Relaxed crystal structures

Mn3OsO6 (P1), relaxed in r2SCAN+U:
{"group": "P1", "cell": {"a": 5.117, "b": 5.181, "c": 5.538, "alpha": 62.66, "beta": 89.97, "gamma": 61.85}, "sites": [["Mn", "1a", 0, 0, 0], ["Mn", "1a", 0.2089, 0.5752, 0.6203], ["Mn", "1a", 0.4867, 0.0291, 0.4463], ["Os", "1a", 0.6903, 0.6167, 0.067], ["O", "1a", 0.062, 0.1528, 0.2508], ["O", "1a", 0.3031, 0.0749, 0.8199], ["O", "1a", 0.441, 0.4897, 0.2986], ["O", "1a", 0.5992, 0.5136, 0.7919], ["O", "1a", 0.8099, 0.788, 0.2763], ["O", "1a", 0.9087, 0.8098, 0.8062]]}
